Relaxed structures: R-3m RbHoS2(10-14) on Pnma BaCu2S2(001)

1 cell of RbHoS2(10-14) on 1 of BaCu2S2(001), with [1-210] along [010]; the film is strained by +3.1% and −0.5% in the plane and −0.4% along its normal. The learned potential PET-MAD placed the film on the substrate, for up to three pairs of terminations. DFT then relaxed up to 6 Å on each side of the interface, with the rest of the substrate held and the rest of the film rigid, and the same atoms of each slab alone.

The interface (10 Ba, 20 Cu, 7 Ho, 7 Rb and 34 S atoms), relaxed in r2SCAN+rVV10:
78
Lattice="4.003 0 0 0 9.1885 0 0 0 60.48" pbc="T T F"
S 3 9.13 7.841
Ba 0.998 2.215 7.963
Ba 0.999 7.1 9.197
S 3.006 4.504 9.338
Cu 3.004 0.512 10.058
Cu 1.002 3.898 10.66
S 1.002 1.521 10.798
S 3.004 7.747 11.527
Cu 3.002 5.357 11.551
Cu 1.003 8.623 12.326
S 1.002 4.799 12.863
Ba 3.003 2.248 12.981
Ba 3.002 6.801 14.461
S 1.001 0.178 14.558
Cu 1.001 4.082 15.122
Cu 3.002 0.753 15.833
S 3.002 3.15 15.868
S 1.001 6.039 16.704
Cu 1.001 8.435 16.739
Cu 3.002 5.106 17.45
S 3.002 9.011 18.015
Ba 1.001 2.387 18.112
Ba 1.001 6.981 19.621
S 3.002 4.416 19.718
Cu 3.002 0.512 20.283
S 1.001 1.445 21.028
Cu 1.001 3.841 20.994
Cu 3.002 5.348 21.899
S 3.002 7.744 21.864
Cu 1.001 8.676 22.61
S 1.001 4.772 23.175
Ba 3.002 2.207 23.272
Ba 3.002 6.801 24.781
S 1.001 0.178 24.878
Cu 1.001 4.082 25.443
Cu 3.002 0.753 26.154
S 3.002 3.15 26.189
S 1.001 6.039 27.024
Cu 1.001 8.435 27.059
Cu 2.997 5.071 27.749
S 2.974 9.033 28.355
Ba 0.993 2.394 28.513
Ba 0.932 6.934 29.857
S 3.021 4.373 30.044
Cu 2.947 0.631 30.649
S 0.938 1.441 31.466
Cu 0.659 3.752 31.683
Cu 2.615 5.232 32.101
S 2.949 7.574 32.053
Cu 0.946 8.639 32.695
S 1.048 4.833 33.802
Rb 2.943 1.964 34.087
Ho 3.014 6.767 34.574
S 1.003 8.573 34.95
S 3.005 6.497 37.292
Rb 1.004 3.758 37.364
Ho 1.002 8.43 37.598
S 3.003 1.117 37.755
S 1.002 8.397 40.275
Ho 3.002 1.131 40.495
Rb 3.002 5.727 40.498
S 0.999 3.055 40.719
S 3.003 1.081 43.235
Ho 1.001 3.003 43.454
Rb 1 7.599 43.457
S 3.001 4.927 43.679
S 1.002 2.953 46.194
Rb 3.002 0.283 46.417
Ho 3.002 4.875 46.414
S 0.999 6.799 46.638
S 3.002 4.87 49.214
Rb 1.001 2.228 49.409
Ho 1 6.747 49.414
S 3 8.683 49.505
Ho 3 8.818 52.141
S 1.001 6.883 52.174
S 1 1.386 52.556
Rb 3.006 4.166 52.595

The strained slab of R-3m RbHoS2(10-14) alone (7 Ho, 7 Rb and 14 S atoms), relaxed in r2SCAN+rVV10:
28
Lattice="4.003 0 0 0 9.1885 0 0 0 32" pbc="T T F"
Rb 2.999 1.849 6.878
S 0.996 4.658 6.935
S 0.996 8.315 7.319
Ho 2.998 6.401 7.358
S 2.997 6.533 9.965
Rb 0.996 3.781 10.066
Ho 0.996 8.455 10.064
S 2.997 1.126 10.26
S 0.996 8.398 12.819
Ho 2.997 1.132 13.039
Rb 2.996 5.728 13.042
S 0.994 3.055 13.263
S 2.998 1.082 15.779
Ho 0.995 3.004 15.998
Rb 0.995 7.6 16.001
S 2.995 4.928 16.223
S 0.996 2.954 18.738
Rb 2.996 0.284 18.96
Ho 2.997 4.876 18.957
S 0.994 6.8 19.182
S 2.997 4.87 21.758
Rb 0.996 2.229 21.953
Ho 0.994 6.748 21.957
S 2.995 8.684 22.048
S 0.996 6.884 24.718
Ho 2.995 8.819 24.685
S 0.994 1.387 25.1
Rb 3.001 4.167 25.139

The interface (10 Ba, 20 Cu, 7 Ho, 7 Rb and 34 S atoms), relaxed in r2SCAN+rVV10:
78
Lattice="4.003 0 0 0 9.1885 0 0 0 57.6" pbc="T T F"
S 1 0.087 6.522
Ba 2.999 7.014 6.527
Cu 3.001 1.103 6.868
S 3.007 3.264 7.418
Cu 1.006 4.193 7.384
S 0.997 6.113 8.634
Cu 0.997 8.554 8.714
Cu 2.999 5.127 9.376
Ba 1.001 2.31 9.932
S 3.002 9.028 9.938
Ba 1.001 6.981 11.493
S 3.002 4.416 11.59
Cu 3.002 0.512 12.155
S 1.001 1.445 12.901
Cu 1.001 3.841 12.866
S 3.002 7.744 13.737
Cu 3.002 5.348 13.772
Cu 1.001 8.676 14.482
S 1.001 4.772 15.047
Ba 3.002 2.207 15.144
Ba 3.002 6.801 16.653
S 1.001 0.178 16.75
Cu 1.001 4.082 17.315
Cu 3.002 0.753 18.026
S 3.002 3.15 18.061
S 1.001 6.039 18.897
Cu 1.001 8.435 18.932
Cu 3.002 5.106 19.643
S 3.002 9.011 20.207
Ba 1.001 2.387 20.304
Ba 1.001 6.981 21.814
S 3.002 4.416 21.911
Cu 3.002 0.512 22.475
S 1.001 1.445 23.221
Cu 1.001 3.841 23.186
Cu 3.002 5.348 24.092
S 3.002 7.744 24.057
Cu 1.001 8.676 24.803
S 1.001 4.772 25.367
Ba 3.002 2.207 25.464
S 1.003 0.138 27.024
Ba 3.004 6.685 27.26
Cu 1.004 3.929 27.443
Cu 3.004 0.447 28.156
S 3.006 3.515 28.321
S 1.006 5.9 30.125
Ba 1.005 2.294 30.237
Cu 1.005 8.113 30.222
S 3.007 9.14 30.346
Cu 3.008 4.919 30.525
S 3.009 3.522 32.471
Ho 1.008 5.42 32.927
Rb 1.01 0.433 33.139
S 3.01 7.153 33.344
S 1.009 5.144 35.707
Rb 3.011 2.48 35.898
Ho 3.011 7.024 36.019
S 1.01 8.939 36.23
S 3.013 7.022 38.731
Rb 1.01 4.351 38.954
Ho 1.01 8.944 38.951
S 3.01 1.679 39.175
S 1.011 8.894 41.691
Ho 3.012 1.627 41.91
Rb 3.011 6.223 41.913
S 1.009 3.551 42.135
S 3.013 1.578 44.651
Ho 1.01 3.5 44.87
Rb 1.01 8.096 44.873
S 3.01 5.423 45.094
S 1.01 3.494 47.67
Rb 3.012 0.852 47.865
Ho 3.011 5.371 47.87
S 1.008 7.307 47.961
S 3.012 5.507 50.63
Ho 1.008 7.442 50.597
S 3.011 0.01 51.013
Rb 1.014 2.79 51.051

The interface (10 Ba, 20 Cu, 7 Ho, 7 Rb and 34 S atoms), relaxed in r2SCAN+rVV10:
78
Lattice="4.003 0 0 0 9.1885 0 0 0 60.48" pbc="T T F"
S 3.012 3.036 7.584
Cu 1.012 4.124 7.597
Cu 3.003 1.002 8.259
S 1.004 6.128 8.667
Cu 1.002 8.398 9.039
Cu 3.004 5.352 9.328
S 3.004 8.998 10.06
Ba 1.002 2.534 10.2
Ba 1.001 6.919 11.701
S 3.004 4.451 11.759
Cu 3.002 0.512 12.327
Cu 1.001 3.841 13.038
S 1.001 1.445 13.073
Cu 3.002 5.348 13.943
S 3.002 7.744 13.909
Cu 1.001 8.676 14.654
S 1.001 4.772 15.219
Ba 3.002 2.207 15.316
Ba 3.002 6.801 16.825
S 1.001 0.178 16.922
Cu 1.001 4.082 17.487
Cu 3.002 0.753 18.198
S 3.002 3.15 18.233
S 1.001 6.039 19.069
Cu 1.001 8.435 19.104
Cu 3.002 5.106 19.814
S 3.002 9.011 20.379
Ba 1.001 2.387 20.476
Ba 1.001 6.981 21.985
S 3.002 4.416 22.083
Cu 3.002 0.512 22.647
S 1.001 1.445 23.393
Cu 1.001 3.841 23.358
S 3.002 7.744 24.229
Cu 3.002 5.348 24.264
Cu 1.001 8.676 24.975
S 1.001 4.772 25.539
Ba 3.002 2.207 25.636
Ba 3.002 6.843 27.097
S 1.001 0.219 27.23
Cu 1 4.041 27.841
Cu 3 0.753 28.598
S 3.002 3.101 28.609
S 1.001 6.101 29.258
Cu 0.998 8.516 29.384
Cu 3.003 5.072 29.949
S 3.002 9.042 30.775
Ba 1 2.432 31.083
Ba 1 6.876 32.093
S 3.002 4.586 32.183
S 0.999 2.392 34.582
Ho 3 4.22 34.849
Rb 3.001 8.983 34.877
S 0.999 6.211 35.09
S 2.999 4.335 37.599
Rb 0.996 1.641 37.809
Ho 0.998 6.213 37.818
S 2.999 8.112 38.015
S 0.998 6.191 40.545
Rb 2.998 3.521 40.768
Ho 2.999 8.113 40.765
S 0.996 0.849 40.989
S 3 8.063 43.505
Ho 0.997 0.797 43.724
Rb 0.996 5.393 43.727
S 2.997 2.721 43.949
S 0.998 0.747 46.464
Ho 2.999 2.669 46.684
Rb 2.998 7.265 46.687
S 0.996 4.593 46.908
S 2.999 2.663 49.484
Rb 0.997 0.022 49.679
Ho 0.996 4.541 49.684
S 2.996 6.477 49.775
S 0.997 4.677 52.444
Ho 2.997 6.612 52.411
S 0.996 8.369 52.827
Rb 3.002 1.96 52.865

The slab of Pnma BaCu2S2(001) alone (10 Ba, 20 Cu and 20 S atoms), relaxed in r2SCAN+rVV10:
50
Lattice="4.003 0 0 0 9.1885 0 0 0 38.4" pbc="T T F"
S 3.012 3.036 6.867
Cu 1.012 4.124 6.879
Cu 3.003 1.002 7.542
S 1.004 6.128 7.95
Cu 1.002 8.398 8.322
Cu 3.004 5.352 8.611
S 3.004 8.998 9.343
Ba 1.002 2.534 9.483
S 3.004 4.451 11.042
Ba 1.001 6.919 10.983
Cu 3.002 0.512 11.61
Cu 1.001 3.841 12.321
S 1.001 1.445 12.356
Cu 3.002 5.348 13.226
S 3.002 7.744 13.191
Cu 1.001 8.676 13.937
S 1.001 4.772 14.502
Ba 3.002 2.207 14.599
Ba 3.002 6.801 16.108
S 1.001 0.178 16.205
Cu 1.001 4.082 16.77
Cu 3.002 0.753 17.481
S 3.002 3.15 17.516
S 1.001 6.039 18.352
Cu 1.001 8.435 18.386
Cu 3.002 5.106 19.097
S 3.002 9.011 19.662
Ba 1.001 2.387 19.759
Ba 1.001 6.981 21.268
S 3.002 4.416 21.365
Cu 3.002 0.512 21.93
Cu 1.001 3.841 22.641
S 1.001 1.445 22.676
Cu 3.002 5.348 23.547
S 3.002 7.744 23.512
Cu 1.001 8.676 24.258
S 1.001 4.772 24.822
Ba 3.002 2.207 24.919
Ba 3 6.843 26.404
S 0.998 0.206 26.523
Cu 0.999 4.062 27.091
Cu 2.991 0.745 27.858
S 3 3.129 27.853
S 0.998 6.093 28.587
Cu 0.989 8.509 28.717
Cu 2.999 5.072 29.316
S 3 9.041 30.047
Ba 0.997 2.482 30.193
Ba 0.998 6.774 31.423
S 2.999 4.515 31.544
